Relaxed surfaces of CrN32Mg3In28 (P3m1)

Miller indices refer to the conventional cell with roughly a = 14.1 Å, c = 5.7 Å. A slab's termination, or an adsorbate's site, needn't be the most stable one. Unless it was free, the lattice is the bulk crystal's, which may come from another functional.

A (10-10) slab (1 Cr, 28 In, 3 Mg and 32 N atoms), relaxed in r2SCAN with the first 32 atoms held:
64
Lattice="5.661 0 0 0 14.0777 0 0 0 24.5933" pbc="T T F"
N 3.501 0 10.334
In 5.655 0 10.338
N 3.497 3.502 10.317
In 5.659 3.509 10.322
N 3.498 7.039 10.303
In 5.657 7.039 10.311
N 3.497 10.576 10.317
In 5.659 10.569 10.322
N 0.672 5.275 11.341
In 2.833 5.274 11.34
N 0.672 8.802 11.341
In 2.833 8.804 11.34
N 0.67 1.746 11.402
In 2.841 1.746 11.399
N 0.67 12.332 11.402
In 2.841 12.332 11.399
N 3.479 1.673 13.445
In 5.621 1.727 13.441
N 3.498 5.258 13.388
In 5.657 5.265 13.383
N 3.498 8.82 13.388
In 5.657 8.812 13.383
N 3.479 12.404 13.445
In 5.621 12.35 13.441
N 0.677 3.493 14.407
In 2.84 3.472 14.419
N 0.672 7.039 14.396
In 2.833 7.039 14.398
N 0.677 10.585 14.407
In 2.84 10.606 14.419
Mg 2.906 0 14.476
N 0.687 0 14.746
N 3.481 1.751 7.208
N 3.482 5.271 7.21
N 3.482 8.807 7.21
N 3.481 12.327 7.208
In 5.505 1.751 7.445
In 5.507 5.272 7.446
In 5.507 8.805 7.446
In 5.505 12.326 7.445
In 2.864 0 8.209
N 0.711 3.511 8.243
In 2.863 3.509 8.189
N 0.709 7.039 8.228
In 2.861 7.039 8.172
N 0.711 10.567 8.243
In 2.863 10.568 8.189
N 0.712 0 8.257
Cr 0.052 0 16.44
N 3.906 0 16.448
N 3.503 3.407 16.524
In 5.653 3.433 16.489
In 0.033 7.039 16.543
N 3.525 7.039 16.505
In 5.653 10.645 16.489
N 3.503 10.671 16.524
N 0.734 1.415 17.119
Mg 2.796 1.611 17.066
Mg 2.796 12.467 17.066
N 0.734 12.663 17.119
In 2.693 5.215 17.228
In 2.693 8.863 17.228
N 0.65 5.204 17.452
N 0.65 8.874 17.452

A (11-20) slab (2 Cr, 56 In, 6 Mg and 64 N atoms), relaxed in r2SCAN:
128
Lattice="5.661 0 0 0 24.3833 0 0 0 31.9263" pbc="T T F"
N 3.474 3.075 6.981
N 0.68 0.968 7.175
In 5.499 2.855 7.252
In 2.713 1.191 7.39
N 0.695 4.026 8.837
In 2.856 4.116 8.768
N 3.491 6.122 8.827
In 5.63 24.232 8.814
N 0.648 22.263 8.851
N 3.509 24.367 8.944
In 5.515 5.962 9.081
In 2.663 22.468 9.158
N 3.49 2.934 10.53
In 2.864 7.219 10.522
In 5.635 2.921 10.619
N 0.709 7.17 10.599
In 5.637 21.31 10.587
Mg 2.942 0.974 10.708
N 3.492 9.227 10.678
N 3.517 21.398 10.748
N 0.671 19.363 10.819
N 0.709 0.8 10.906
In 5.519 9.092 10.902
In 2.7 19.488 11.034
N 0.701 4.048 12.287
In 2.874 4.043 12.269
N 3.511 6.108 12.338
Cr 0.074 24.368 12.35
In 0.007 6.081 12.397
In 2.867 10.296 12.388
In 0.026 18.171 12.424
N 0.706 22.72 12.407
N 4.01 24.375 12.35
N 0.712 10.238 12.47
N 0.66 16.159 12.538
N 3.538 18.218 12.49
Mg 2.948 22.474 12.456
N 3.493 12.311 12.571
In 5.525 12.156 12.815
In 2.697 16.292 12.771
N 0.716 0.869 13.792
Mg 2.916 0.991 14.006
N 3.504 2.954 14.019
In 5.648 2.99 14.021
N 0.699 7.134 14.133
In 2.87 7.154 14.104
In 0 21.336 14.102
N 3.507 21.352 14.074
N 3.512 9.203 14.225
N 0.687 19.296 14.227
In 0.009 9.162 14.279
In 0.016 15.243 14.325
In 2.855 19.326 14.296
In 2.858 13.18 14.394
N 3.533 15.232 14.38
N 0.702 13.201 14.458
N 3.497 0.028 15.708
In 2.858 4.03 15.741
In 5.637 24.364 15.701
N 0.691 4.021 15.774
In 0.03 6.083 15.907
N 3.523 6.087 15.881
N 0.7 22.349 15.869
In 2.871 22.37 15.88
In 2.871 10.178 16.046
In 0.03 18.274 16.019
N 3.523 18.279 16.046
N 0.7 10.157 16.057
N 3.497 12.219 16.218
In 5.637 12.172 16.225
N 0.691 16.212 16.153
In 2.858 16.222 16.185
N 0.702 1.009 17.468
In 2.858 0.988 17.532
N 3.533 3.041 17.547
In 0.016 3.051 17.602
In 2.855 7.135 17.631
In 0.009 21.354 17.647
N 0.687 7.104 17.699
N 3.512 21.395 17.701
In 0 9.144 17.824
N 0.699 19.325 17.793
In 2.87 19.345 17.823
N 3.507 9.16 17.852
Mg 2.916 13.183 17.921
N 3.504 15.146 17.908
In 5.648 15.182 17.905
N 0.716 13.06 18.134
In 5.525 24.347 19.112
In 2.697 4.1 19.156
N 3.493 0.119 19.355
N 0.66 3.968 19.389
N 3.538 6.027 19.436
In 0.026 5.979 19.503
Mg 2.948 10.283 19.47
N 0.706 10.528 19.519
In 0.007 18.273 19.529
N 0.712 22.43 19.456
In 2.867 22.488 19.538
Cr 0.074 12.176 19.577
N 4.01 12.183 19.576
N 0.701 16.24 19.639
N 3.511 18.299 19.588
In 2.874 16.235 19.657
In 2.7 7.296 20.893
N 0.709 12.992 21.021
In 5.519 21.284 21.024
N 0.671 7.171 21.108
N 3.517 9.206 21.178
Mg 2.942 13.166 21.219
N 3.492 21.419 21.248
In 5.637 9.118 21.339
In 5.635 15.112 21.308
N 0.709 19.362 21.327
N 3.49 15.126 21.396
In 2.864 19.411 21.405
In 2.663 10.276 22.768
In 5.515 18.154 22.846
N 3.509 12.175 22.982
N 0.648 10.072 23.075
In 5.63 12.041 23.112
N 0.695 16.218 23.09
N 3.491 18.313 23.099
In 2.856 16.307 23.158
In 2.713 13.382 24.536
In 5.499 15.047 24.674
N 0.68 13.16 24.751
N 3.474 15.266 24.945

A (21-30) slab (3 Cr, 84 In, 9 Mg and 96 N atoms), relaxed in r2SCAN with the first 64 atoms held:
192
Lattice="5.661 0 0 0 37.246 0 0 0 27.5353" pbc="T T F"
N 3.479 21.335 11.778
In 5.621 21.342 11.832
N 3.479 2.556 11.913
In 5.621 2.608 11.928
N 3.497 11.992 11.872
In 5.659 11.984 11.874
N 3.497 30.588 11.895
In 5.659 30.591 11.887
N 0.67 19.343 12.235
In 2.841 19.34 12.236
N 0.67 28.551 12.224
In 2.841 28.553 12.227
Mg 2.906 0.637 12.34
N 0.672 9.981 12.259
In 2.833 9.983 12.259
N 0.687 0.549 12.595
N 3.479 24.629 12.919
N 3.498 5.962 13.033
In 5.657 5.97 13.031
N 3.501 15.295 13.034
In 5.655 15.294 13.038
In 5.621 24.59 12.957
In 5.621 33.991 13.047
N 3.479 34.005 13.1
In 2.84 3.937 13.422
N 0.677 3.96 13.418
N 0.677 22.624 13.383
In 2.84 22.632 13.36
N 0.67 31.986 13.414
In 2.841 31.982 13.415
N 0.67 13.296 13.472
In 2.841 13.297 13.469
Cr 0.055 0 14.18
N 4.01 0 14.18
N 3.498 9.327 14.198
In 5.657 9.322 14.192
N 3.497 18.61 14.164
In 5.659 18.615 14.171
N 3.501 27.93 14.175
In 5.655 27.927 14.172
N 0.67 25.911 14.51
In 2.841 25.913 14.513
Mg 2.906 35.334 14.548
N 0.687 35.599 14.497
N 0.672 7.315 14.568
In 2.833 7.314 14.57
N 0.67 16.595 14.615
In 2.841 16.597 14.612
N 3.479 3.215 15.336
In 5.621 3.258 15.303
N 3.498 21.957 15.309
In 5.657 21.954 15.317
N 3.501 31.266 15.331
In 5.655 31.271 15.33
N 0.687 1.098 15.447
In 5.621 12.646 15.405
N 3.479 12.696 15.426
Mg 2.906 1.275 15.652
N 0.677 10.662 15.739
In 2.833 19.949 15.711
N 0.672 19.95 15.713
N 0.671 29.265 15.716
In 2.833 29.265 15.716
In 2.84 10.678 15.757
N 3.492 7.941 7.176
N 3.492 17.471 7.175
N 3.491 35.921 7.235
N 3.411 26.306 7.261
In 5.525 7.772 7.441
In 5.527 17.311 7.442
In 5.52 35.741 7.508
N 0.668 5.86 7.612
N 0.681 15.409 7.615
In 5.414 26.306 7.579
N 0.667 33.832 7.613
In 2.71 6.116 7.791
In 2.724 15.646 7.804
In 2.707 34.088 7.81
Mg 2.805 24.582 8.009
N 0.743 24.483 8.199
N 3.465 2.017 8.35
N 3.481 11.343 8.355
N 3.449 20.907 8.402
N 3.465 29.857 8.358
In 5.496 1.9 8.613
In 5.517 11.242 8.594
In 5.469 20.769 8.609
In 5.502 29.782 8.596
N 0.686 9.296 8.722
In 2.847 9.354 8.653
N 0.686 18.839 8.745
In 2.852 18.889 8.657
N 0.684 27.829 8.727
In 2.844 27.844 8.654
In 2.849 0.035 8.77
N 0.686 37.223 8.851
In 5.658 5.247 9.544
In 0 14.67 9.497
N 3.505 14.671 9.538
In 5.654 33.2 9.538
N 3.505 5.26 9.582
N 4.01 23.955 9.629
N 3.499 33.21 9.593
Cr 0.072 23.935 9.66
In 2.843 12.649 9.888
N 0.684 12.668 9.925
N 0.724 22.281 9.943
N 0.684 31.198 9.923
In 2.843 31.176 9.892
In 2.846 3.24 9.96
N 0.688 3.25 10.003
Mg 2.893 22.055 9.964
N 3.486 18.028 10.637
In 5.652 8.627 10.722
N 3.489 8.655 10.678
In 5.65 18.005 10.699
N 3.477 27.187 10.682
In 5.621 27.183 10.723
N 3.468 36.636 10.795
In 5.611 36.56 10.829
N 0.707 25.073 10.929
N 0.669 6.62 11.096
In 2.835 6.65 11.106
N 0.666 15.997 11.102
In 2.837 16.023 11.116
Mg 2.9 25.261 11.083
N 0.672 34.567 11.112
In 2.841 34.613 11.146
In 5.625 34.646 16.421
N 3.48 34.666 16.391
In 0.002 6.642 16.5
N 3.49 6.668 16.531
N 3.48 15.937 16.541
In 5.626 15.936 16.518
In 0.001 25.262 16.46
N 3.496 25.3 16.483
In 2.832 4.633 16.82
N 0.659 32.658 16.85
In 2.829 32.678 16.814
N 0.656 4.603 16.865
Mg 2.877 14.014 16.853
N 0.657 23.262 16.91
In 2.822 23.293 16.859
N 0.684 13.917 17.038
N 3.503 0.675 17.504
In 5.631 0.659 17.583
N 3.494 10.047 17.725
In 5.628 10.054 17.673
In 0.009 19.3 17.702
N 3.513 19.269 17.668
In 0.008 28.647 17.701
N 3.518 28.633 17.668
N 0.672 26.628 18.018
N 0.679 35.938 17.982
In 2.832 35.958 17.998
N 0.665 8.056 18.073
In 2.833 8.06 18.104
N 0.687 17.276 18.074
In 2.84 17.265 18.134
In 2.827 26.638 18.069
Cr 0.079 13.29 18.672
N 3.957 13.302 18.736
N 3.514 3.988 18.84
Mg 2.833 11.585 18.793
N 0.771 11.747 18.843
N 3.514 32.009 18.83
In 2.701 2.039 18.864
In 0.008 3.926 18.89
In 0.014 22.562 18.932
N 3.517 22.625 18.863
In 0.012 31.953 18.89
In 2.687 20.682 19.003
In 2.69 30.066 18.976
N 0.66 1.939 19.087
N 0.652 20.578 19.249
N 0.652 29.972 19.207
In 5.454 16.298 19.718
In 5.518 7.119 19.826
N 0.782 14.358 19.806
In 5.533 25.764 19.807
In 5.522 35.136 19.791
Mg 2.821 14.608 19.902
N 3.484 7.393 20.035
N 3.45 16.474 20.031
N 3.496 26.029 20.004
N 3.484 35.41 19.968
In 2.69 5.474 20.139
In 2.688 33.497 20.144
In 2.691 24.12 20.17
N 0.656 5.295 20.399
N 0.658 23.948 20.434
N 0.655 33.322 20.408

A (01-11) slab (2 Cr, 56 In, 6 Mg and 64 N atoms), relaxed in r2SCAN with the first 47 atoms held:
128
Lattice="14.0777 0 0 7.0388 13.4418 0 0 0 24.6089" pbc="T T F"
N 3.493 2.114 10.793
N 7.039 2.122 10.784
N 10.585 2.114 10.793
N 14.078 1.81 10.946
In 10.485 13.429 10.99
In 14.078 13.43 11.032
In 17.67 13.429 10.99
Cr 14.078 0.023 11.079
In 5.274 5.803 11.457
In 8.804 5.803 11.457
In 12.332 5.753 11.489
In 15.824 5.753 11.489
N 7.039 7.024 11.623
N 10.576 7.011 11.629
N 14.078 6.998 11.64
N 17.579 7.011 11.629
N 8.491 12.971 12.005
N 19.664 12.971 12.005
N 12.26 12.818 12.057
N 15.895 12.818 12.057
In 8.758 10.716 12.25
In 19.398 10.716 12.25
In 12.309 10.68 12.304
In 15.847 10.68 12.304
In 7.039 3.03 12.745
In 3.472 3.014 12.76
In 10.606 3.014 12.76
Mg 14.078 2.99 12.845
N 5.258 4.226 12.922
N 8.82 4.226 12.922
N 12.404 4.167 12.93
N 15.751 4.167 12.93
N 14.078 10.039 13.349
N 7.039 10.069 13.341
N 10.514 10.076 13.33
N 17.641 10.076 13.33
In 7.039 7.926 13.585
In 10.569 7.917 13.591
In 14.078 7.901 13.595
In 17.587 7.917 13.591
In 5.224 0.289 14.026
In 8.854 0.289 14.026
Mg 1.686 0.341 14.075
Mg 12.391 0.341 14.075
N 3.416 1.429 14.201
N 10.662 1.429 14.201
N 7.039 1.454 14.209
N 5.739 10.147 6.065
N 5.734 10.662 7.03
In 12.311 8.703 7.471
N 8.806 1.846 7.745
N 5.257 1.87 7.732
In 3.476 0.848 7.826
In 7.021 0.856 7.797
In 10.6 0.873 7.801
N 1.682 1.799 7.806
N 12.409 1.766 7.808
Mg 14.095 0.828 8.038
N 10.57 7.709 8.138
N 14.08 7.73 8.109
In 10.588 5.725 8.642
In 14.084 5.74 8.602
In 3.511 6.004 8.734
In 7.036 6.027 8.719
In 12.247 11.272 8.745
N 10.504 12.478 9.01
N 14.045 12.479 8.98
N 17.676 12.474 8.992
In 15.861 11.449 9.093
Mg 19.437 11.533 9.211
Mg 8.756 11.566 9.279
N 5.279 4.947 9.414
N 8.779 4.924 9.415
N 15.842 4.902 9.439
N 12.357 4.831 9.457
N 7.042 12.721 9.505
In 12.344 2.705 9.71
In 1.775 2.764 9.682
In 5.264 2.813 9.697
In 8.801 2.791 9.71
In 14.082 8.548 10.126
In 7.043 8.572 10.071
In 10.503 8.599 10.123
In 17.64 8.551 10.074
N 15.873 9.747 10.316
N 5.293 9.811 10.252
N 8.745 9.837 10.274
N 12.316 9.781 10.34
N 14.076 1.523 14.318
N 5.275 7.26 14.623
N 8.797 7.255 14.622
N 12.334 7.215 14.656
N 15.827 7.204 14.651
In 15.858 5.029 14.907
In 12.298 5.05 14.899
In 5.256 5.104 14.959
In 8.813 5.103 14.969
In 7.045 10.929 15.342
In 14.001 10.909 15.391
In 17.666 10.93 15.374
In 10.566 11.005 15.391
N 12.325 12.138 15.406
N 8.785 12.179 15.444
N 15.832 12.066 15.521
N 19.369 12.191 15.46
N 14.073 4.044 15.657
N 7.031 4.455 15.841
Cr 14.08 2.346 15.894
N 3.506 4.474 15.915
N 10.576 4.52 15.929
In 3.542 2.389 16.153
In 10.596 2.458 16.165
In 6.941 2.412 16.257
In 8.803 8.394 16.441
In 5.29 8.371 16.459
In 12.298 8.382 16.472
In 15.842 8.382 16.451
N 1.453 1.835 16.712
N 12.635 1.823 16.72
N 7.039 9.377 16.833
N 10.551 9.388 16.825
N 17.605 9.368 16.837
N 14.077 9.34 16.863
N 5.214 1.425 17.037
In 15.691 13.316 17.139
N 8.834 1.845 17.294
In 8.522 13.234 17.256
In 19.772 13.223 17.286
